Relaxed crystal structures

TiAg3 (P4/nmm), relaxed in r2SCAN:
{"group": "P4/nmm", "origin": 2, "cell": {"a": 2.887, "c": 16.514}, "sites": [["Ti", "2c", 0.25, 0.25, 0.0575], ["Ag", "2c", 0.25, 0.25, 0.3121], ["Ag", "2c", 0.25, 0.25, 0.5626], ["Ag", "2c", 0.25, 0.25, 0.8142]]}

TiAu3 (Pmmn), relaxed in r2SCAN:
{"group": "Pmmn", "origin": 2, "cell": {"a": 4.742, "b": 5.856, "c": 4.881}, "sites": [["Ti", "2a", 0.25, 0.25, 0.1588], ["Au", "2b", 0.25, 0.75, 0.1508], ["Au", "4e", 0.25, 0.0016, 0.6634]]}

TiCu3 (Pmmn), relaxed in r2SCAN:
{"group": "Pmmn", "origin": 2, "cell": {"a": 4.274, "b": 5.375, "c": 4.389}, "sites": [["Ti", "2a", 0.25, 0.25, 0.1598], ["Cu", "2b", 0.25, 0.75, 0.1818], ["Cu", "4e", 0.25, 0.5035, 0.6667]]}

TiNb3 (P4/mmm), relaxed in r2SCAN:
{"group": "P4/mmm", "cell": {"a": 4.651, "c": 3.291}, "sites": [["Ti", "1a", 0, 0, 0], ["Nb", "1c", 0.5, 0.5, 0], ["Nb", "2e", 0, 0.5, 0.5]]}
